Relaxed point defects in AgCu2AsS4 (I-42m)

Each is one defect in a periodic cell, named by the atoms that it adds and removes. Nearby atoms may have rearranged, and its site needn't be the most stable one. Unless it was free, the lattice is the bulk crystal's, which may come from another functional.

One interstitial Li atom (Ag12As12Cu24LiS48, charge +1), relaxed in r2SCAN:
97
Lattice="-8.2955 -8.2955 -5.0862 -8.2955 8.2955 5.0862 -5.5303 5.5303 -10.1723" pbc="T T T"
S -15.337 -1.239 -13.9
Cu -13.828 0.007 -12.714
S -12.579 -1.528 -11.551
S -15.067 1.524 -11.53
S -9.522 1.529 -11.532
Ag -16.572 0.009 -10.175
Ag -11.163 0.017 -10.186
As -19.349 2.769 -10.177
As -13.824 2.779 -10.175
As -8.293 2.88 -10.171
S -12.561 -4.012 -8.814
S -15.069 -1.513 -8.817
S -9.531 -1.515 -8.82
S -12.577 1.539 -8.791
S -7.053 1.524 -8.818
S -15.079 4.027 -8.815
S -9.559 4.067 -8.791
S -18.117 7.024 -8.822
S -12.566 7.062 -8.814
Cu -16.581 8.288 -7.751
Cu -16.586 2.743 -7.654
Cu -11.073 -2.756 -7.613
Cu -13.823 0.001 -7.628
Cu -11.067 2.796 -7.622
Cu -5.516 2.758 -7.609
Cu -19.363 5.507 -7.636
Cu -13.808 5.544 -7.646
Cu -8.291 5.562 -7.607
Cu -11.052 8.304 -7.636
Cu -8.291 0.013 -7.512
S -17.848 4.243 -6.476
S -12.301 9.833 -6.471
S -9.802 -4.272 -6.444
S -6.765 -1.266 -6.433
S -12.312 -1.24 -6.442
S -15.331 1.257 -6.447
S -9.824 1.279 -6.431
S -12.319 4.296 -6.437
S -6.781 4.282 -6.448
S -15.349 6.779 -6.438
S -9.811 6.804 -6.433
Ag -8.284 -8.266 -5.078
As -11.063 -5.52 -5.087
Ag -13.82 -2.758 -5.092
Ag -8.302 -2.761 -5.079
As -16.588 0.008 -5.094
As -11.062 -0.001 -5.076
As -5.529 0.004 -5.073
Ag -13.804 2.748 -5.094
Ag -8.283 2.775 -5.079
Ag -2.782 2.761 -5.09
As -16.591 5.426 -5.086
As -11.052 5.535 -5.082
As -5.529 5.527 -5.085
Li -16.587 8.301 -5.09
Ag -13.712 8.297 -5.091
S -12.306 -4.267 -3.729
S -6.787 -4.281 -3.731
S -4.27 -1.25 -3.724
S -15.329 -1.238 -3.734
S -9.801 -1.247 -3.72
S -17.836 1.269 -3.741
S -12.301 1.252 -3.72
S -6.775 1.258 -3.722
S -15.319 4.243 -3.705
S -9.802 4.283 -3.724
S -12.302 6.768 -3.7
S -9.812 9.797 -3.734
S -12.325 12.303 -3.736
Cu -5.542 -2.768 -2.557
Cu -2.762 0.026 -2.564
Cu -11.054 -2.762 -2.539
Cu -13.816 -0.001 -2.547
Cu -8.285 0 -2.543
Cu -16.588 2.751 -2.522
Cu -11.047 2.767 -2.542
Cu -5.52 2.774 -2.541
Cu -13.819 5.511 -2.532
Cu -8.287 5.533 -2.547
Cu -11.051 8.298 -2.534
S -12.569 -1.509 -1.358
S -7.03 -1.508 -1.356
S -15.062 1.509 -1.361
S -9.534 1.518 -1.367
S -4.009 1.522 -1.362
S -12.562 4.01 -1.354
S -7.035 4.025 -1.361
S -9.532 7.048 -1.365
S -12.572 9.535 -1.354
Ag -11.046 0.009 -0.022
Ag -5.542 0.031 -0.016
As -13.83 2.769 -0.006
As -8.285 2.77 -0.015
Ag -11.061 5.551 -0.018
S -9.531 4.041 1.341
Cu -8.286 5.557 2.533
S -9.791 6.828 3.705

One interstitial Li atom (Ag6As6Cu12LiS24, charge +1), loosely relaxed in HSE06:
49
Lattice="2.7652 -8.2955 -5.0862 2.7652 8.2955 -5.0862 8.2955 -2.7652 5.0862" pbc="T T T"
Cu 5.556 -2.78 -7.609
Cu 8.285 -0.008 -7.631
S 6.788 -4.307 -6.413
S 4.278 -1.249 -6.433
S 9.82 -1.225 -6.432
S 6.756 1.222 -6.426
S 4.305 4.295 -6.436
Ag 2.779 -8.268 -5.081
As 5.536 -5.528 -5.085
Ag 2.774 -2.784 -5.09
Ag 8.276 -2.728 -5.103
As 5.522 -0.014 -5.104
Ag 8.26 2.744 -5.086
Ag 2.859 2.753 -5.094
As 5.527 5.523 -5.079
S 4.308 -4.3 -3.754
S 9.82 -4.249 -3.756
S 12.299 -1.212 -3.76
S 9.846 1.252 -3.764
S 4.293 6.758 -3.758
S 6.755 -6.748 -3.731
S 6.738 -1.236 -3.745
S 4.304 1.204 -3.745
S 6.768 4.301 -3.745
Cu 8.311 -0.01 -2.658
Cu 8.298 -5.52 -2.564
Cu 11.099 -2.748 -2.561
Cu 5.519 2.749 -2.565
Cu 2.772 -5.531 -2.549
Cu 5.531 -2.786 -2.533
Cu 2.769 -0.018 -2.534
Cu 11.067 2.762 -2.524
Cu 8.272 5.553 -2.541
S 9.52 -7.043 -1.333
S 7.044 -4.04 -1.346
S 3.999 -1.555 -1.339
S 9.516 -1.547 -1.315
S 1.551 1.526 -1.347
S 7.085 1.549 -1.326
S 9.548 4.047 -1.348
As 8.294 -8.293 -0.009
As 8.293 -2.859 -0.003
Ag 5.435 0.014 -0.009
Li 8.302 0.008 -0.011
As 8.299 2.864 -0.008
S 7.094 -1.538 1.308
S 9.513 1.566 1.314
S 9.54 -4.021 1.35
Cu 8.304 0.016 2.642

One interstitial Li atom (Ag6As6Cu12LiS24, atomic moments summing to 0.7 μB), relaxed in HSE06:
49
Lattice="2.7652 -8.2955 -5.0862 2.7652 8.2955 -5.0862 8.2955 -2.7652 5.0862" pbc="T T T"
Cu 5.563 -2.805 -7.606
Cu 8.277 -0.008 -7.628
S 4.292 -1.241 -6.468
S 4.302 4.301 -6.456
S 6.811 -4.324 -6.401
S 9.813 -1.221 -6.434
S 6.754 1.223 -6.42
As 5.562 -5.541 -5.079
Ag 2.799 -2.789 -5.127
Ag 8.317 -2.762 -5.093
As 5.514 -0.027 -5.109
Ag 8.248 2.735 -5.054
Ag 2.834 2.801 -5.08
As 5.518 5.518 -5.081
S 4.319 -4.303 -3.765
S 6.733 -1.269 -3.787
S 12.31 -1.21 -3.756
S 4.279 1.201 -3.788
S 9.853 1.236 -3.756
S 4.291 6.75 -3.752
S 6.764 -6.75 -3.7
S 6.751 4.309 -3.735
S 9.765 -4.189 -3.648
Cu 8.276 -0.011 -2.687
Cu 2.777 -5.526 -2.551
Cu 5.515 2.723 -2.582
Cu 8.28 -5.506 -2.516
Cu 5.528 -2.784 -2.529
Cu 11.091 -2.71 -2.541
Cu 2.774 -0.02 -2.541
S 7.026 1.466 -1.398
S 9.603 4.111 -1.445
S 9.525 -7.062 -1.34
S 7.019 -4.02 -1.299
S 3.995 -1.554 -1.329
S 9.498 -1.522 -1.312
S 1.567 1.49 -1.298
As 8.299 -8.299 -0.009
As 8.299 -2.827 0
Ag 5.435 0.034 -0.026
Li 8.295 0.063 -0.01
As 8.292 2.893 -0.005
Ag 11.05 5.521 0.002
S 9.569 -4.011 1.305
S 7.103 -1.519 1.305
S 9.555 1.491 1.388
Cu 8.318 -5.519 2.531
Cu 5.502 -2.717 2.524
Cu 8.329 -0.022 2.671

One interstitial Li atom (Ag6As6Cu12LiS24, charge -1), relaxed in HSE06:
49
Lattice="2.7652 -8.2955 -5.0862 2.7652 8.2955 -5.0862 8.2955 -2.7652 5.0862" pbc="T T T"
Cu 5.531 2.631 -7.658
Cu 5.518 -2.793 -7.636
Cu 8.307 -0.145 -7.638
S 4.309 4.213 -6.502
S 6.792 -4.273 -6.363
S 9.782 -1.439 -6.418
S 4.303 -1.244 -6.406
S 6.807 1.156 -6.419
Ag 2.849 -2.951 -5.169
As 5.588 -5.543 -5.054
As 11.034 -0.229 -5.07
As 5.52 -0.008 -5.07
As 5.477 5.493 -5.147
Ag 8.206 2.569 -4.894
Ag 8.349 -2.889 -4.848
S 12.327 -1.442 -3.769
S 4.344 1.339 -3.799
S 6.751 4.37 -3.768
S 4.238 6.748 -3.844
S 6.785 -6.821 -3.703
S 4.348 -4.358 -3.695
S 6.792 -1.162 -3.709
S 9.972 1.147 -3.742
S 9.549 -4.395 -3.303
Cu 5.572 -2.714 -2.561
Cu 2.782 0.156 -2.596
Cu 10.973 -2.835 -2.474
Cu 8.265 0.189 -2.489
Cu 5.6 2.819 -2.487
Cu 7.969 -5.487 -2.127
S 9.774 3.895 -1.9
S 3.89 -1.558 -1.455
S 9.491 -1.418 -1.35
S 9.412 -7.139 -1.285
S 1.543 1.528 -1.269
S 7.11 1.691 -1.207
S 6.814 -3.898 -1.037
Ag 10.917 5.361 -0.252
Ag 5.419 -0.094 -0.19
As 8.425 3.267 -0.096
As 8.3 -2.65 -0.011
Ag 10.975 0.124 0.032
S 9.722 -3.868 1.113
S 7.127 -1.335 1.313
Li 6.825 1.57 1.286
S 9.471 1.681 1.279
Cu 8.643 -5.572 2.183
Cu 5.639 -2.728 2.449
Cu 8.428 0.106 2.656
